Relaxed structures: Pnma Bi2S3(100) on P21/c Ca3WO6(010)

2 cells of Bi2S3(100) on 2 of Ca3WO6(010), with [010] along [101]; the film is strained by +0.1% and −0.7% in the plane and +0.9% along its normal. The learned potential PET-MAD placed the film on the substrate, for up to three pairs of terminations. DFT then relaxed up to 6 Å on each side of the interface, with the rest of the substrate held and the rest of the film rigid, and the same atoms of each slab alone.

The interface (32 Bi, 42 Ca, 84 O, 48 S and 14 W atoms), relaxed in r2SCAN+rVV10:
220
Lattice="-0.049 7.967 0 -11.0363 0 0 0 0 57.6" pbc="T T F"
O -10.43 3.938 7.223
O -4.912 3.938 7.223
O -9.807 0.203 7.31
O -4.288 0.203 7.31
O -7.724 1.771 7.76
O -2.206 1.771 7.76
Ca -8.366 3.963 7.9
Ca -2.848 3.963 7.9
Ca -10.888 5.954 7.946
Ca -5.37 5.954 7.946
Ca -11.04 2.08 8.211
Ca -5.522 2.08 8.211
W -8.354 0.155 8.409
W -2.836 0.155 8.409
O -8.622 6.21 8.388
O -3.104 6.21 8.388
O -6.618 7.691 8.935
O -1.1 7.691 8.935
O -6.523 4.571 9.499
O -1.005 4.571 9.499
O -9.099 0.573 9.99
O -3.581 0.573 9.99
O -9.428 3.686 10.017
O -3.91 3.686 10.017
O -6.133 2.21 10.64
O -0.615 2.21 10.64
Ca -8.222 5.79 10.735
Ca -2.704 5.79 10.735
Ca -5.585 0.039 11.03
Ca -0.067 0.039 11.03
W -11.041 3.988 10.987
W -5.523 3.988 10.987
O -10.457 5.817 11.305
O -4.938 5.817 11.305
Ca -8.331 2.197 11.456
Ca -2.813 2.197 11.456
O -7.085 4.345 12.096
O -1.567 4.345 12.096
O -7.405 7.401 12.335
O -1.887 7.401 12.335
O -10.14 3.417 12.636
O -4.622 3.417 12.636
O -9.85 0.404 12.922
O -4.332 0.404 12.922
O -7.649 1.795 13.627
O -2.131 1.795 13.627
Ca -5.647 6.024 13.591
Ca -0.129 6.024 13.591
W -8.277 0 13.938
W -2.759 0 13.938
Ca -8.302 3.983 13.938
Ca -2.784 3.983 13.938
O -8.954 6.172 14.249
O -3.436 6.172 14.249
Ca -10.956 1.944 14.286
Ca -5.438 1.944 14.286
O -6.753 7.563 14.954
O -1.235 7.563 14.954
O -6.464 4.55 15.24
O -0.945 4.55 15.24
O -9.198 0.566 15.542
O -3.68 0.566 15.542
O -9.488 3.579 15.828
O -3.97 3.579 15.828
O -6.171 2.189 16.533
O -0.653 2.189 16.533
Ca -8.221 5.927 16.496
Ca -2.703 5.927 16.496
Ca -5.518 0 16.844
Ca 0 0 16.844
W -5.543 3.983 16.844
W -0.025 3.983 16.844
Ca -8.382 2.04 17.192
Ca -2.864 2.04 17.192
O -10.433 5.778 17.155
O -4.915 5.778 17.155
O -7.116 4.388 17.86
O -1.597 4.388 17.86
O -7.405 7.401 18.146
O -1.887 7.401 18.146
O -10.14 3.417 18.448
O -4.622 3.417 18.448
O -9.85 0.404 18.734
O -4.332 0.404 18.734
O -7.649 1.795 19.439
O -2.131 1.795 19.439
Ca -5.647 6.024 19.402
Ca -0.129 6.024 19.402
W -8.277 0 19.75
W -2.759 0 19.75
Ca -8.302 3.983 19.75
Ca -2.784 3.983 19.75
Ca -10.956 1.944 20.097
Ca -5.438 1.944 20.097
O -8.954 6.172 20.061
O -3.436 6.172 20.061
O -6.753 7.563 20.765
O -1.235 7.563 20.765
O -6.464 4.55 21.052
O -0.945 4.55 21.052
O -9.213 0.619 21.33
O -3.673 0.538 21.378
O -9.509 3.619 21.626
O -3.988 3.605 21.585
Ca -8.187 5.825 22.208
Ca -2.771 5.841 22.234
O -6.166 2.127 22.302
O -0.606 2.193 22.404
Ca -10.969 0.004 22.625
W -11.059 4.017 22.665
W -5.553 3.965 22.721
Ca -5.506 7.941 22.77
Ca -2.853 2.138 22.895
Ca -8.326 2.158 22.959
O -4.937 5.718 23.02
O -10.433 5.809 22.963
O -7.234 4.221 23.567
O -1.642 4.386 23.656
O -7.603 7.57 23.679
O -1.959 7.438 23.799
O -4.592 3.214 24.134
O -10.149 3.539 24.285
O -10.053 0.348 24.716
O -4.409 0.359 24.893
Ca -0.112 5.984 25.221
O -2.266 1.819 25.261
W -8.31 7.88 25.299
W -2.716 7.897 25.38
O -8.099 1.808 25.465
Ca -2.949 3.989 25.508
Ca -8.15 4.146 25.639
Ca -0.094 2.093 25.758
O -3.183 6.171 25.933
O -9.004 6.275 25.911
Ca -5.74 1.976 26.269
O -6.173 4.118 26.384
O -6.879 7.786 26.418
O -1.207 7.811 26.5
O -0.872 4.355 26.702
Ca -5.399 6.071 26.683
S -3.837 0.185 28.109
S -3.697 3.902 28.249
Bi -1.69 5.594 28.296
Bi -2.02 1.836 28.901
S -6.664 2.071 29.169
S -6.655 6.005 29.209
S -0.147 0.039 30.109
S -0.218 4.034 30.053
Bi -5.409 0.082 30.393
Bi -5.445 4.056 30.477
Bi -9.202 5.984 30.949
Bi -9.231 1.965 30.998
S -3.045 6.02 31.103
S -3.088 1.984 31.217
S -7.747 0.029 32.087
S -7.775 4.056 32.106
Bi -1.423 0.014 32.445
Bi -1.545 4.186 32.398
S -10.648 2.049 33.139
S -10.644 6.005 33.116
S -5.012 3.925 33.93
S -5.036 7.908 33.93
Bi -6.77 1.924 34.546
Bi -6.795 5.907 34.546
S -2.221 1.919 34.979
S -2.246 5.903 34.979
S -8.548 3.901 35.831
S -8.572 7.885 35.831
Bi -3.537 3.897 36.204
Bi -3.561 7.88 36.204
Bi -10.705 1.92 36.556
Bi -10.729 5.903 36.556
S -5.693 1.917 36.931
S -5.718 5.901 36.931
S -0.987 3.901 37.778
S -1.011 7.884 37.778
Bi -7.476 3.89 38.218
Bi -7.501 7.874 38.218
S -9.241 1.893 38.839
S -9.266 5.877 38.839
S -3.728 3.883 39.676
S -3.752 7.867 39.676
Bi -1.94 1.899 40.288
Bi -1.964 5.883 40.288
S -6.496 1.911 40.716
S -6.521 5.894 40.716
S -0.184 3.911 41.579
S -0.209 7.895 41.579
Bi -5.208 3.91 41.946
Bi -5.233 7.894 41.946
Bi -9.037 1.91 42.301
Bi -9.061 5.893 42.301
S -3.022 1.915 42.675
S -3.047 5.898 42.675
S -7.749 3.912 43.528
S -7.773 7.896 43.528
Bi -1.261 3.917 43.962
Bi -1.286 7.9 43.962
S -10.507 1.931 44.578
S -10.532 5.915 44.578
S -5.036 3.915 45.386
S -5.06 7.899 45.386
Bi -6.815 1.911 46.034
Bi -6.839 5.894 46.034
S -2.221 1.931 46.443
S -2.245 5.914 46.443
S -8.591 3.902 47.278
S -8.616 7.886 47.278
Bi -3.589 3.91 47.629
Bi -3.614 7.894 47.629
Bi -10.933 1.913 48.211
Bi -10.958 5.896 48.211
S -5.667 1.923 48.395
S -5.692 5.906 48.395
S -1.123 3.897 49.434
S -1.147 7.881 49.434
Bi -7.602 3.906 49.622
Bi -7.627 7.89 49.622
S -9.21 1.907 50.385
S -9.235 5.891 50.385

The strained slab of Pnma Bi2S3(100) alone (32 Bi and 48 S atoms), relaxed in r2SCAN+rVV10:
80
Lattice="-0.049 7.967 0 -11.0363 0 0 0 0 35.84" pbc="T T F"
S -3.767 3.874 6.795
S -3.792 7.857 6.794
Bi -2.131 1.892 7.561
Bi -2.155 5.876 7.561
S -6.683 1.878 7.753
S -6.707 5.862 7.754
S -0.213 3.886 8.786
S -0.238 7.87 8.785
Bi -5.471 3.879 8.969
Bi -5.495 7.863 8.969
Bi -9.141 1.893 9.565
Bi -9.165 5.877 9.565
S -3.106 1.882 9.909
S -3.13 5.865 9.908
S -7.796 3.896 10.742
S -7.819 7.88 10.743
Bi -1.354 3.878 11.15
Bi -1.378 7.862 11.15
S -10.576 1.896 11.801
S -10.601 5.88 11.801
S -5.044 3.897 12.599
S -5.068 7.88 12.599
Bi -6.802 1.896 13.215
Bi -6.827 5.88 13.215
S -2.253 1.891 13.648
S -2.278 5.875 13.648
S -8.58 3.873 14.5
S -8.604 7.857 14.5
Bi -3.569 3.869 14.873
Bi -3.593 7.853 14.873
Bi -10.737 1.892 15.225
Bi -10.761 5.875 15.225
S -5.725 1.889 15.6
S -5.75 5.873 15.6
S -1.019 3.873 16.447
S -1.043 7.856 16.447
Bi -7.508 3.862 16.887
Bi -7.533 7.846 16.887
S -9.273 1.865 17.508
S -9.298 5.849 17.508
S -3.76 3.855 18.345
S -3.784 7.838 18.345
Bi -1.972 1.871 18.957
Bi -1.996 5.855 18.957
S -6.528 1.883 19.385
S -6.553 5.866 19.385
S -0.216 3.883 20.248
S -0.241 7.867 20.248
Bi -5.24 3.882 20.615
Bi -5.265 7.865 20.615
Bi -9.069 1.882 20.971
Bi -9.093 5.865 20.971
S -3.054 1.887 21.344
S -3.079 5.87 21.344
S -7.781 3.884 22.197
S -7.805 7.868 22.197
Bi -1.293 3.889 22.631
Bi -1.318 7.872 22.631
S -10.539 1.903 23.247
S -10.564 5.887 23.247
S -5.068 3.887 24.055
S -5.092 7.871 24.055
Bi -6.847 1.883 24.703
Bi -6.871 5.866 24.703
S -2.253 1.903 25.112
S -2.277 5.886 25.112
S -8.623 3.874 25.947
S -8.648 7.858 25.947
Bi -3.621 3.882 26.297
Bi -3.646 7.866 26.297
Bi -10.965 1.885 26.88
Bi -10.99 5.869 26.88
S -5.699 1.895 27.064
S -5.724 5.878 27.064
S -1.155 3.869 28.103
S -1.179 7.853 28.103
Bi -7.634 3.878 28.291
Bi -7.659 7.862 28.291
S -9.242 1.879 29.054
S -9.267 5.863 29.054

The interface (32 Bi, 42 Ca, 84 O, 48 S and 14 W atoms), relaxed in r2SCAN+rVV10:
220
Lattice="-0.049 7.967 0 -11.0363 0 0 0 0 57.6" pbc="T T F"
O -7.287 7.2 6.972
O -1.769 7.2 6.972
O -9.89 0.306 7.491
O -4.372 0.306 7.491
O -7.635 1.782 8.115
O -2.117 1.782 8.115
W -8.293 7.961 8.23
W -2.775 7.961 8.23
Ca -11.07 6.349 8.254
Ca -5.552 6.349 8.254
Ca -8.188 3.916 8.56
Ca -2.67 3.916 8.56
O -8.893 6.034 8.665
O -3.374 6.034 8.665
Ca -10.986 1.694 8.951
Ca -5.468 1.694 8.951
O -6.805 7.63 9.548
O -1.287 7.63 9.548
O -6.327 4.478 9.577
O -0.809 4.478 9.577
O -9.258 0.382 10.061
O -3.74 0.382 10.061
O -9.524 3.42 10.241
O -4.006 3.42 10.241
Ca -8.261 6.134 10.885
Ca -2.743 6.134 10.885
O -6.215 2.172 11.081
O -0.697 2.172 11.081
W -5.548 3.963 11.315
W -0.03 3.963 11.315
Ca -5.578 7.935 11.381
Ca -0.06 7.935 11.381
Ca -8.421 1.905 11.618
Ca -2.903 1.905 11.618
O -10.417 5.74 11.598
O -4.899 5.74 11.598
O -7.119 4.434 12.249
O -1.601 4.434 12.249
O -7.405 7.401 12.614
O -1.887 7.401 12.614
O -10.14 3.417 12.916
O -4.622 3.417 12.916
O -9.85 0.404 13.202
O -4.332 0.404 13.202
O -7.649 1.795 13.907
O -2.131 1.795 13.907
Ca -5.647 6.024 13.87
Ca -0.129 6.024 13.87
W -8.277 0 14.218
W -2.759 0 14.218
Ca -8.302 3.983 14.218
Ca -2.784 3.983 14.218
O -8.954 6.172 14.529
O -3.436 6.172 14.529
Ca -10.956 1.944 14.566
Ca -5.438 1.944 14.566
O -6.753 7.563 15.234
O -1.235 7.563 15.234
O -6.464 4.55 15.52
O -0.945 4.55 15.52
O -9.198 0.566 15.822
O -3.68 0.566 15.822
O -9.488 3.579 16.108
O -3.97 3.579 16.108
O -6.171 2.189 16.813
O -0.653 2.189 16.813
Ca -8.221 5.927 16.776
Ca -2.703 5.927 16.776
Ca -5.518 0 17.124
Ca 0 0 17.124
W -5.543 3.983 17.124
W -0.025 3.983 17.124
O -10.433 5.778 17.435
O -4.915 5.778 17.435
Ca -8.382 2.04 17.471
Ca -2.864 2.04 17.471
O -7.116 4.388 18.14
O -1.597 4.388 18.14
O -7.405 7.401 18.426
O -1.887 7.401 18.426
O -10.14 3.417 18.728
O -4.622 3.417 18.728
O -9.85 0.404 19.014
O -4.332 0.404 19.014
O -7.649 1.795 19.718
O -2.131 1.795 19.718
Ca -5.647 6.024 19.682
Ca -0.129 6.024 19.682
W -8.277 0 20.029
W -2.759 0 20.029
Ca -8.302 3.983 20.029
Ca -2.784 3.983 20.029
O -8.954 6.172 20.341
O -3.436 6.172 20.341
Ca -10.956 1.944 20.377
Ca -5.438 1.944 20.377
O -6.753 7.563 21.045
O -1.235 7.563 21.045
O -6.464 4.55 21.331
O -0.945 4.55 21.331
O -9.216 0.608 21.585
O -3.663 0.595 21.604
O -3.958 3.539 21.928
O -9.453 3.592 22.018
O -6.146 2.206 22.636
Ca -8.201 5.949 22.642
Ca -2.634 5.987 22.585
O -0.645 2.234 22.664
Ca -11.013 0.04 22.851
W -5.526 3.989 22.905
Ca -5.524 7.963 22.85
W -11.039 4.005 22.969
O -4.846 5.778 23.144
O -10.435 5.818 23.158
Ca -8.341 1.923 23.305
Ca -2.858 1.986 23.327
O -7.016 4.441 24.047
O -1.564 4.501 24.037
O -7.338 7.499 24.094
O -1.814 7.519 24.191
O -4.193 0.404 24.636
O -4.571 3.461 24.559
O -9.794 0.332 24.676
O -10.2 3.527 24.68
Ca -5.605 6.088 25.272
Ca -11.025 6.234 25.325
O -7.642 1.848 25.425
O -2.132 1.92 25.612
Ca -2.864 4.066 25.792
W -2.691 0.012 25.864
Ca -5.494 1.732 25.898
W -8.269 7.923 25.858
Ca -8.279 3.949 26.001
O -8.866 6.15 26.006
Ca -10.938 1.644 26.084
O -3.413 6.243 26.156
O -6.57 7.6 26.623
O -1.138 7.674 26.718
O -9.172 0.704 27.17
O -3.812 0.723 27.254
S -6.146 4.774 27.779
S -6.541 1.506 28.647
Bi -5.08 7.346 28.636
S -9.522 3.237 29.271
Bi -4.674 3.184 29.26
S -9.383 7.086 29.471
S -2.972 1.068 30.404
S -2.992 5.276 30.383
Bi -8.276 1.179 30.692
Bi -8.463 5.118 30.81
Bi -1.056 3.173 31.215
Bi -1.018 7.212 31.198
S -5.986 7.174 31.376
S -5.842 3.256 31.537
S -10.602 1.243 32.364
S -10.618 5.14 32.403
Bi -4.272 1.08 32.705
Bi -4.269 5.225 32.706
S -2.45 3.203 33.39
S -2.375 7.195 33.422
S -7.798 1.275 34.203
S -7.822 5.259 34.203
Bi -9.581 3.258 34.819
Bi -9.605 7.241 34.819
S -5.032 3.253 35.253
S -5.056 7.237 35.253
S -0.298 1.251 36.105
S -0.322 5.235 36.105
Bi -6.322 1.247 36.478
Bi -6.347 5.231 36.478
Bi -2.479 3.254 36.829
Bi -2.503 7.237 36.829
S -8.504 3.251 37.205
S -8.528 7.235 37.205
S -3.773 1.251 38.052
S -3.797 5.234 38.052
Bi -10.262 1.24 38.492
Bi -10.287 5.224 38.492
S -1.016 3.227 39.112
S -1.04 7.21 39.112
S -6.514 1.233 39.95
S -6.538 5.217 39.95
Bi -4.75 3.233 40.562
Bi -4.775 7.216 40.562
S -9.306 3.244 40.989
S -9.331 7.228 40.989
S -2.97 1.261 41.853
S -2.995 5.245 41.853
Bi -7.994 1.26 42.219
Bi -8.019 5.244 42.219
Bi -0.811 3.243 42.575
Bi -0.836 7.227 42.575
S -5.833 3.248 42.949
S -5.857 7.232 42.949
S -10.535 1.262 43.801
S -10.559 5.246 43.801
Bi -4.047 1.267 44.235
Bi -4.072 5.251 44.235
S -2.281 3.265 44.852
S -2.306 7.249 44.852
S -7.822 1.266 45.659
S -7.846 5.249 45.659
Bi -9.625 3.244 46.307
Bi -9.65 7.228 46.307
S -5.031 3.264 46.717
S -5.056 7.248 46.717
S -0.341 1.252 47.552
S -0.366 5.236 47.552
Bi -6.375 1.26 47.902
Bi -6.4 5.244 47.902
Bi -2.708 3.247 48.485
Bi -2.732 7.23 48.485
S -8.478 3.257 48.669
S -8.502 7.24 48.669
S -3.909 1.248 49.707
S -3.933 5.231 49.707
Bi -10.388 1.257 49.895
Bi -10.413 5.24 49.895
S -0.985 3.241 50.659
S -1.009 7.225 50.659
